Relaxed structures: Pmmn Cu3Ge(001) on P4/mmm BaNb4O6(100)

3 cells of Cu3Ge(001) on 2 of BaNb4O6(100), with [100] along [010]; the film is strained by +4.7% and +0.6% in the plane and −2.8% along its normal. The learned potential PET-MAD placed the film on the substrate, for up to three pairs of terminations. DFT then relaxed up to 6 Å on each side of the interface, with the rest of the substrate held and the rest of the film rigid, and the same atoms of each slab alone.

The interface (6 Ba, 54 Cu, 18 Ge, 24 Nb and 36 O atoms), relaxed in r2SCAN+rVV10:
138
Lattice="4.1809 0 0 0 16.3895 0 0 0 38.4" pbc="T T F"
O 4.175 4.096 7.221
O 4.175 12.291 7.221
O 2.091 2.006 7.302
O 2.084 6.192 7.296
O 2.091 10.201 7.302
O 2.084 14.386 7.296
Nb 2.089 4.103 7.357
Ba 4.179 8.192 7.399
Nb 2.089 12.298 7.357
Ba 4.179 16.387 7.399
O 2.09 0 9.268
Nb 2.091 2.102 9.31
Nb 4.176 4.097 9.276
Nb 2.088 6.092 9.313
O 2.09 8.194 9.268
Nb 2.091 10.297 9.31
Nb 4.176 12.292 9.276
Nb 2.088 14.287 9.313
O 4.18 1.991 9.387
O 4.177 6.208 9.385
O 4.18 10.185 9.387
O 4.177 14.402 9.385
O 4.178 4.101 11.447
O 4.178 12.296 11.447
Ba 4.179 -0.001 11.467
O 2.089 1.988 11.456
Nb 2.091 4.097 11.488
O 2.086 6.206 11.457
Ba 4.179 8.194 11.467
O 2.089 10.183 11.456
Nb 2.091 12.292 11.488
O 2.086 14.401 11.457
O 4.179 1.989 13.543
Nb 2.088 2.07 13.527
Nb 4.179 4.098 13.537
Nb 2.088 6.125 13.529
O 4.179 6.206 13.544
O 2.088 8.198 13.49
O 4.179 10.187 13.549
Nb 2.088 10.273 13.526
Nb 4.179 12.292 13.532
Nb 2.088 14.311 13.528
O 4.178 14.397 13.55
O 2.088 16.385 13.49
O 2.089 2.012 15.598
O 4.179 4.098 15.637
O 2.088 6.181 15.599
Ba 4.179 8.205 15.628
O 2.088 10.219 15.602
O 4.179 12.292 15.644
O 2.088 14.364 15.603
Ba 4.179 16.377 15.627
Nb 2.088 4.097 15.686
Nb 2.088 12.291 15.715
O 2.088 8.202 17.397
O 2.088 16.379 17.4
O 4.179 1.979 17.537
O 4.179 6.216 17.537
O 4.179 10.178 17.616
O 4.179 14.405 17.612
Nb 2.088 1.976 17.72
Nb 4.179 4.098 17.713
Nb 2.088 6.218 17.724
Nb 2.088 10.201 17.741
Nb 4.178 12.293 17.71
Nb 2.088 14.383 17.742
Ge 2.086 4.085 19.508
Cu 2.085 12.284 19.53
Cu 4.178 0.095 20.06
Cu 4.178 8.025 20.058
Cu 4.175 10.916 20.106
Cu 4.174 13.593 20.146
Cu 4.175 2.768 20.171
Cu 4.174 5.357 20.198
Ge 2.091 9.43 20.444
Cu 2.089 1.407 20.532
Cu 2.088 6.728 20.532
Ge 2.091 15.081 20.454
Cu 0.019 9.499 22.107
Cu 0.019 15.027 22.12
Ge 0.016 1.394 22.202
Ge 0.017 6.736 22.213
Ge 0.021 12.242 22.234
Cu 0.023 4.053 22.32
Cu 2.111 13.606 22.65
Cu 2.109 8.166 22.734
Cu 2.111 10.893 22.665
Cu 2.109 16.35 22.735
Cu 2.111 2.676 22.803
Cu 2.111 5.439 22.792
Cu 0.018 8.151 24.26
Cu 0.019 10.846 24.28
Cu 0.019 13.66 24.273
Cu 0.019 16.363 24.262
Cu 0.019 2.673 24.357
Cu 0.02 5.443 24.354
Ge 2.109 4.059 24.912
Ge 2.109 9.522 24.912
Ge 2.109 14.985 24.912
Cu 2.109 1.327 24.976
Cu 2.109 6.79 24.976
Cu 2.109 12.253 24.976
Cu 0.019 4.059 26.441
Cu 0.019 9.522 26.441
Cu 0.019 14.985 26.441
Ge 0.018 1.327 26.506
Ge 0.018 6.79 26.506
Ge 0.018 12.253 26.506
Cu 2.107 2.704 27.097
Cu 2.109 5.414 27.096
Cu 2.107 8.167 27.097
Cu 2.109 10.877 27.096
Cu 2.107 13.63 27.097
Cu 2.109 16.34 27.096
Cu 0.016 2.672 28.65
Cu 0.017 5.445 28.65
Cu 0.016 8.135 28.65
Cu 0.017 10.908 28.65
Cu 0.016 13.598 28.65
Cu 0.017 16.371 28.65
Cu 2.108 1.327 29.192
Ge 2.11 4.058 29.202
Cu 2.108 6.79 29.192
Ge 2.11 9.521 29.202
Cu 2.108 12.253 29.192
Ge 2.11 14.984 29.202
Cu 0.021 4.059 30.834
Cu 0.021 9.523 30.834
Cu 0.021 14.986 30.834
Ge 0.019 1.328 30.992
Ge 0.019 6.791 30.992
Ge 0.019 12.254 30.992
Cu 2.11 2.683 31.272
Cu 2.111 5.434 31.272
Cu 2.11 8.147 31.272
Cu 2.111 10.897 31.272
Cu 2.11 13.61 31.272
Cu 2.111 16.36 31.272

The strained slab of Pmmn Cu3Ge(001) alone (54 Cu and 18 Ge atoms), relaxed in r2SCAN+rVV10:
72
Lattice="4.1809 0 0 0 16.3895 0 0 0 25.6" pbc="T T F"
Cu 0.002 2.687 7.214
Cu 0.001 5.407 7.216
Cu 0.002 8.15 7.215
Cu 0.001 10.87 7.214
Cu 0.001 13.614 7.215
Cu 0.001 16.334 7.214
Ge 2.094 4.047 7.496
Ge 2.094 9.51 7.496
Ge 2.094 14.974 7.496
Cu 2.093 1.316 7.637
Cu 2.093 6.779 7.638
Cu 2.093 12.242 7.639
Ge 0.012 1.316 9.271
Cu 0.015 4.046 9.303
Ge 0.012 6.779 9.272
Cu 0.015 9.51 9.303
Ge 0.012 12.242 9.271
Cu 0.016 14.975 9.302
Cu 2.105 2.707 9.841
Cu 2.105 5.386 9.841
Cu 2.105 8.171 9.841
Cu 2.105 10.85 9.841
Cu 2.106 13.634 9.841
Cu 2.105 16.313 9.841
Cu 0.015 2.669 11.401
Cu 0.015 5.425 11.4
Cu 0.015 8.132 11.4
Cu 0.015 10.888 11.4
Cu 0.015 13.596 11.4
Cu 0.015 16.351 11.4
Ge 2.105 4.047 12.005
Ge 2.105 9.51 12.005
Ge 2.105 14.973 12.005
Cu 2.105 1.315 12.069
Cu 2.105 6.779 12.069
Cu 2.105 12.242 12.069
Cu 0.015 4.047 13.534
Cu 0.015 9.51 13.534
Cu 0.015 14.973 13.534
Ge 0.015 1.315 13.6
Ge 0.015 6.778 13.6
Ge 0.015 12.242 13.6
Cu 2.104 2.692 14.19
Cu 2.105 5.402 14.19
Cu 2.104 8.155 14.19
Cu 2.105 10.865 14.19
Cu 2.104 13.618 14.19
Cu 2.105 16.328 14.19
Cu 0.012 2.661 15.743
Cu 0.013 5.434 15.743
Cu 0.012 8.124 15.743
Cu 0.013 10.897 15.743
Cu 0.012 13.587 15.743
Cu 0.013 16.36 15.743
Cu 2.104 1.315 16.285
Ge 2.106 4.046 16.295
Cu 2.104 6.779 16.285
Ge 2.106 9.509 16.295
Cu 2.104 12.242 16.285
Ge 2.106 14.973 16.295
Cu 0.018 4.048 17.927
Cu 0.018 9.511 17.927
Cu 0.018 14.974 17.927
Ge 0.016 1.316 18.085
Ge 0.016 6.779 18.085
Ge 0.016 12.242 18.085
Cu 2.106 2.672 18.365
Cu 2.107 5.422 18.365
Cu 2.106 8.135 18.365
Cu 2.107 10.885 18.365
Cu 2.106 13.598 18.365
Cu 2.107 16.348 18.365

The interface (6 Ba, 54 Cu, 18 Ge, 24 Nb and 36 O atoms), relaxed in r2SCAN+rVV10:
138
Lattice="4.1809 0 0 0 16.3895 0 0 0 38.4" pbc="T T F"
O 4.175 4.096 7.124
O 4.175 12.291 7.124
O 2.091 2.006 7.205
O 2.084 6.192 7.199
O 2.091 10.201 7.205
O 2.084 14.386 7.199
Nb 2.089 4.103 7.26
Ba 4.179 8.192 7.302
Nb 2.089 12.298 7.26
Ba 4.179 16.387 7.302
O 2.09 0 9.172
Nb 2.091 2.102 9.213
Nb 4.176 4.097 9.179
Nb 2.088 6.092 9.217
O 2.09 8.194 9.172
Nb 2.091 10.297 9.213
Nb 4.176 12.292 9.179
Nb 2.088 14.287 9.217
O 4.18 1.991 9.29
O 4.177 6.208 9.289
O 4.18 10.185 9.29
O 4.177 14.402 9.289
Ba 4.179 -0.001 11.37
O 2.089 1.988 11.359
Nb 2.091 4.097 11.392
O 4.178 4.101 11.351
O 2.086 6.206 11.36
Ba 4.179 8.194 11.37
O 2.089 10.183 11.359
Nb 2.091 12.292 11.392
O 4.178 12.296 11.351
O 2.086 14.401 11.36
Nb 2.089 2.07 13.434
Nb 4.179 4.086 13.447
Nb 2.088 6.114 13.422
O 4.179 6.194 13.44
O 2.089 8.191 13.375
O 4.179 10.189 13.435
Nb 2.089 10.272 13.411
Nb 4.179 12.295 13.439
Nb 2.088 14.322 13.44
O 2.089 16.386 13.416
O 4.179 1.978 13.458
O 4.179 14.407 13.465
O 2.088 1.993 15.51
O 2.088 6.158 15.478
Ba 4.179 8.177 15.479
O 2.089 10.224 15.465
O 2.089 14.395 15.545
Nb 2.089 4.092 15.599
O 4.179 4.097 15.567
Nb 2.089 12.304 15.585
O 4.179 12.292 15.561
Ba 4.179 16.386 15.588
O 2.089 8.22 17.152
O 4.179 6.213 17.442
O 4.179 2.04 17.495
Nb 2.089 10.167 17.524
O 4.179 10.156 17.469
O 2.089 16.381 17.484
Nb 2.089 2.039 17.6
Nb 2.089 6.223 17.598
Nb 2.089 14.305 17.641
O 4.179 14.346 17.589
Nb 4.179 4.13 17.69
Nb 4.179 12.242 17.667
Ge 2.089 12.314 19.445
Cu 2.088 4.372 19.509
Cu 2.088 16.069 19.604
Ge 2.09 7.555 19.928
Cu 4.178 14.519 20.039
Ge 2.088 2.029 20.261
Cu 4.18 5.978 20.25
Cu 2.09 10.026 20.267
Cu 4.18 11.625 20.541
Cu 4.179 0.654 20.597
Cu 4.179 3.431 20.565
Cu 4.18 8.639 20.615
Cu 2.088 14.22 21.327
Cu 2.089 5.957 21.838
Cu 2.089 11.747 22.042
Cu 2.088 0.415 22.093
Cu 2.088 3.423 22.145
Cu 2.089 8.604 22.22
Ge 4.179 10.211 22.571
Ge 4.179 15.483 22.557
Cu 4.179 1.953 22.724
Ge 4.179 4.717 22.68
Cu 4.179 7.237 22.689
Cu 4.179 13.025 22.66
Cu 2.088 4.736 24.212
Cu 2.088 10.195 24.153
Ge 2.088 12.91 24.204
Cu 2.088 15.546 24.181
Ge 2.088 1.924 24.263
Ge 2.088 7.385 24.301
Cu 4.18 0.588 24.893
Cu 4.178 3.314 24.895
Cu 4.18 6.051 24.893
Cu 4.178 8.777 24.895
Cu 4.18 11.515 24.893
Cu 4.178 14.24 24.895
Cu 2.09 0.581 26.365
Cu 2.087 3.322 26.367
Cu 2.09 6.044 26.365
Cu 2.087 8.785 26.367
Cu 2.09 11.507 26.365
Cu 2.087 14.248 26.367
Ge 4.18 4.682 26.956
Ge 4.18 10.146 26.956
Ge 4.18 15.609 26.956
Cu 4.179 1.952 27.064
Cu 4.179 7.415 27.064
Cu 4.179 12.878 27.064
Cu 2.085 4.686 28.519
Cu 2.085 10.149 28.519
Cu 2.085 15.613 28.519
Ge 2.089 1.952 28.609
Ge 2.089 7.416 28.609
Ge 2.089 12.879 28.609
Cu 4.178 0.537 29.152
Cu 4.178 3.368 29.155
Cu 4.178 6 29.152
Cu 4.178 8.831 29.155
Cu 4.178 11.463 29.152
Cu 4.178 14.294 29.155
Cu 2.088 0.54 30.73
Cu 2.087 3.367 30.728
Cu 2.088 6.003 30.73
Cu 2.087 8.83 30.728
Cu 2.088 11.466 30.73
Cu 2.087 14.294 30.728
Cu 4.178 1.95 31.191
Cu 4.178 7.414 31.191
Cu 4.178 12.877 31.191
Ge 4.177 4.685 31.341
Ge 4.177 10.148 31.341
Ge 4.177 15.611 31.341

The strained slab of Pmmn Cu3Ge(001) alone (54 Cu and 18 Ge atoms), relaxed in r2SCAN+rVV10:
72
Lattice="4.1809 0 0 0 16.3895 0 0 0 25.6" pbc="T T F"
Ge 2.087 1.944 7.102
Ge 2.087 7.406 7.102
Ge 2.087 12.872 7.102
Cu 2.087 4.675 7.218
Cu 2.087 10.139 7.222
Cu 2.087 15.603 7.219
Cu 4.178 0.638 7.65
Cu 4.178 3.252 7.649
Cu 4.178 6.099 7.649
Cu 4.178 8.713 7.65
Cu 4.178 11.566 7.65
Cu 4.178 14.179 7.65
Cu 2.087 0.623 9.263
Cu 2.087 3.267 9.262
Cu 2.087 6.084 9.262
Cu 2.087 8.727 9.263
Cu 2.087 11.55 9.263
Cu 2.087 14.194 9.262
Ge 4.178 4.675 9.73
Ge 4.178 10.139 9.727
Ge 4.178 15.603 9.729
Cu 4.178 1.945 9.887
Cu 4.178 7.406 9.887
Cu 4.178 12.872 9.887
Cu 2.088 4.675 11.363
Cu 2.088 10.138 11.361
Cu 2.088 15.602 11.362
Ge 2.088 1.945 11.457
Ge 2.088 7.407 11.457
Ge 2.088 12.871 11.457
Cu 4.179 0.581 12.066
Cu 4.178 3.307 12.067
Cu 4.179 6.044 12.066
Cu 4.178 8.77 12.067
Cu 4.179 11.507 12.066
Cu 4.178 14.233 12.067
Cu 2.089 0.573 13.537
Cu 2.087 3.314 13.54
Cu 2.089 6.036 13.537
Cu 2.087 8.778 13.54
Cu 2.089 11.5 13.537
Cu 2.087 14.241 13.54
Ge 4.179 4.675 14.128
Ge 4.179 10.138 14.128
Ge 4.179 15.601 14.128
Cu 4.179 1.945 14.237
Cu 4.179 7.408 14.237
Cu 4.179 12.871 14.237
Cu 2.085 4.679 15.692
Cu 2.085 10.142 15.692
Cu 2.085 15.605 15.692
Ge 2.089 1.945 15.782
Ge 2.089 7.408 15.782
Ge 2.089 12.872 15.782
Cu 4.178 0.53 16.325
Cu 4.177 3.36 16.328
Cu 4.178 5.993 16.325
Cu 4.177 8.823 16.328
Cu 4.178 11.456 16.325
Cu 4.177 14.287 16.328
Cu 2.088 0.533 17.902
Cu 2.086 3.36 17.901
Cu 2.088 5.996 17.902
Cu 2.086 8.823 17.901
Cu 2.088 11.459 17.902
Cu 2.086 14.286 17.901
Cu 4.178 1.943 18.363
Cu 4.178 7.406 18.363
Cu 4.178 12.87 18.363
Ge 4.176 4.678 18.514
Ge 4.176 10.141 18.514
Ge 4.176 15.604 18.514

The interface (6 Ba, 54 Cu, 18 Ge, 24 Nb and 36 O atoms), relaxed in r2SCAN+rVV10:
138
Lattice="4.1809 0 0 0 16.3895 0 0 0 38.4" pbc="T T F"
O 0 2.093 6.902
O 4.178 6.106 6.87
O 0 10.288 6.902
O 4.178 14.301 6.87
Nb 2.09 2.087 7.323
Nb 4.178 4.104 7.31
Nb 2.082 6.11 7.315
Nb 2.09 10.282 7.323
Nb 4.178 12.299 7.31
Nb 2.082 14.304 7.315
O 2.084 0.007 7.434
O 2.084 8.202 7.434
Nb 2.092 4.103 9.239
Nb 2.092 12.297 9.239
Ba 4.177 0.001 9.326
O 2.09 1.996 9.322
O 0 4.094 9.344
O 2.086 6.204 9.316
Ba 4.177 8.196 9.326
O 2.09 10.19 9.322
O 0 12.289 9.344
O 2.086 14.399 9.316
O 0.001 1.984 11.421
O 0 6.215 11.422
O 0.001 10.179 11.421
O 0 14.409 11.422
O 2.092 0.002 11.454
Nb 2.092 2.074 11.456
Nb 4.178 4.097 11.457
Nb 2.091 6.121 11.458
O 2.092 8.196 11.454
Nb 2.092 10.269 11.456
Nb 4.178 12.292 11.457
Nb 2.091 14.316 11.458
O 2.088 1.989 13.501
O 0 4.091 13.524
Nb 2.09 4.092 13.502
O 2.088 6.208 13.487
O 2.089 10.177 13.505
O 0 12.28 13.518
Nb 2.09 12.278 13.496
O 2.088 14.398 13.479
Ba 0 0.01 13.55
Ba 0 8.198 13.559
O 4.18 14.391 15.527
O 4.18 1.982 15.573
O 4.18 6.195 15.551
O 2.092 8.19 15.637
O 4.18 10.179 15.579
Nb 2.09 14.301 15.645
O 2.092 16.385 15.606
Nb 2.09 2.081 15.693
Nb 4.168 4.088 15.69
Nb 2.09 6.108 15.673
Nb 2.09 10.279 15.699
Nb 4.17 12.286 15.675
O 2.086 6.188 17.607
O 2.087 14.41 17.585
Ba 4.178 16.322 17.641
O 2.086 1.946 17.684
O 0 4.082 17.704
Nb 2.092 4.054 17.691
Ba 4.178 8.161 17.68
O 2.086 10.177 17.691
O 0 12.309 17.685
Nb 2.092 12.292 17.671
Cu 2.08 10.224 20.049
Cu 2.08 2.036 20.071
Cu 2.081 4.773 20.4
Cu 2.081 12.925 20.408
Cu 2.081 7.507 20.458
Cu 2.081 15.691 20.465
Cu 4.17 3.374 20.74
Ge 4.17 6.133 20.746
Ge 4.169 11.557 20.673
Ge 4.169 0.702 20.825
Cu 4.17 14.302 20.845
Cu 4.17 8.929 20.874
Cu 2.074 0.771 22.433
Ge 2.074 3.354 22.403
Ge 2.075 8.916 22.434
Cu 2.073 11.488 22.427
Cu 2.072 6.112 22.497
Ge 2.074 14.297 22.483
Cu 4.164 2.054 23.05
Cu 4.162 4.754 23.001
Cu 4.163 7.479 23.026
Cu 4.163 12.882 22.999
Cu 4.163 15.73 23.021
Cu 4.163 10.236 23.072
Cu 2.073 2.04 24.593
Cu 2.072 4.739 24.576
Cu 2.073 7.506 24.575
Cu 2.073 10.208 24.6
Cu 2.073 12.929 24.559
Cu 2.073 15.691 24.555
Ge 4.163 0.66 25.189
Ge 4.163 6.123 25.189
Ge 4.163 11.586 25.189
Cu 4.163 3.391 25.253
Cu 4.163 8.855 25.253
Cu 4.163 14.318 25.253
Cu 2.073 0.66 26.718
Cu 2.073 6.123 26.718
Cu 2.073 11.586 26.718
Ge 2.073 3.391 26.784
Ge 2.073 8.854 26.784
Ge 2.073 14.318 26.784
Cu 4.163 2.015 27.373
Cu 4.162 4.768 27.373
Cu 4.163 7.478 27.373
Cu 4.162 10.231 27.373
Cu 4.163 12.941 27.373
Cu 4.162 15.694 27.373
Cu 2.071 2.046 28.927
Cu 2.07 4.737 28.927
Cu 2.071 7.51 28.927
Cu 2.07 10.2 28.927
Cu 2.071 12.973 28.927
Cu 2.07 15.663 28.927
Ge 4.164 0.659 29.479
Cu 4.162 3.392 29.469
Ge 4.164 6.122 29.479
Cu 4.162 8.855 29.469
Ge 4.164 11.586 29.479
Cu 4.162 14.318 29.469
Cu 2.076 0.661 31.111
Cu 2.076 6.124 31.111
Cu 2.076 11.587 31.111
Ge 2.074 3.392 31.269
Ge 2.074 8.855 31.269
Ge 2.074 14.319 31.269
Cu 4.165 2.035 31.549
Cu 4.164 4.748 31.549
Cu 4.165 7.498 31.549
Cu 4.164 10.211 31.549
Cu 4.165 12.961 31.549
Cu 4.164 15.674 31.549
